Crystal record: YHfSn (I4/mmm)

This crystal was modelled from YScSn (I4/mmm; itself a constructed crystal) by replacing Sc by Hf.

The geometry is from r2SCAN (our DFT code, 500 eV cutoff) under symmetry constraints. Values from PBEsol (our DFT code) follow a separate relaxation.

Computing times, on virtual CPUs of a shared AMD EPYC server
Method | k-points | One run
r2SCAN (our DFT code) | 8×8×8 | 44 s on 1 CPU
PBEsol (our DFT code) | 8×8×8 | 36 s on 1 CPU
mBEEF (VASP) | 8×8×8 | not given
HSE06 (our DFT code) | 7×7×7 | 31 s on 8 CPUs
HISS (our DFT code) | 7×7×7 | 31 s on 8 CPUs
One run is the wall time to compute the 6-atom cell from scratch, at fixed geometry with those k-points, plus any analysis of its bands, orbitals and charges, which differs between methods.

The plasma energy is the unscreened one, from the bands' slopes on the Fermi surface, which was sampled on a fine grid of its own, and not on the k-mesh. It is not the plasmon's energy, which is shifted by transitions between bands. Among metals that have been measured, Drude fits to optical data mostly come within 10% of such values for simple and noble metals. They are up to about 40% lower for transition metals and their compounds, and lower still for strongly correlated ones. The mean over directions is a root mean square. Spin-orbit coupling can matter with Hf: in tests on metals with 5d elements, it lowered the plasma energy by 5% typically and 17% at most. The resistivity is only the part that phonons cause in a perfect, ordered crystal, by the Boltzmann equation with harmonic phonons and no thermal expansion. In tests, half of 74 compounds measured 1.1 to 2 times r2SCAN's value, or 1.2 to 2.1 times PBEsol's, in part from their defects. A quarter measured more, carbides often several times as much, and a few about a third less than was computed. Spin-orbit coupling is left out, and can matter with Hf: in tests with Ta, W, Re, Ir and Pt, leaving it out put the resistivity 4 to 36% low. With a mean free path under about 3 nm a real metal's resistivity begins to saturate. That is left out, and may be why PBEsol puts titanium's and vanadium's about 25% high. The mean over directions is the inverse of the mean conductivity, and is near a polycrystal's value.

The crystal is tetragonal (I4/mmm). Its primitive cell in extended XYZ format, in Å:
6
Lattice="0 -4.3595 0 -4.3595 0 0 2.1797 -2.1797 -8.1621" pbc="T T T"
Hf 0 -2.18 0
Hf -2.18 0 0
Y -2.18 -2.18 -5.361
Y 0 -4.359 -2.801
Sn -2.18 -2.18 -2.141
Sn 0 -4.359 -6.021

Method | Formation energy (eV/atom) | Volume per atom (Å³) | Resistivity from phonons at 300 K (mean over directions), in μΩ cm | Drude plasma energy (mean over directions), in eV
r2SCAN | −0.596 | 25.85 | n/a | 3.25
PBEsol | −0.577 | 24.78 | 90.2 | 3.24

It has no band gap in r2SCAN, and the states at the Fermi level are mainly Hf d and Y d. It has none in HSE06 or HISS either.

At 0 K, PBEsol finds no imaginary vibration in a supercell of 162 atoms.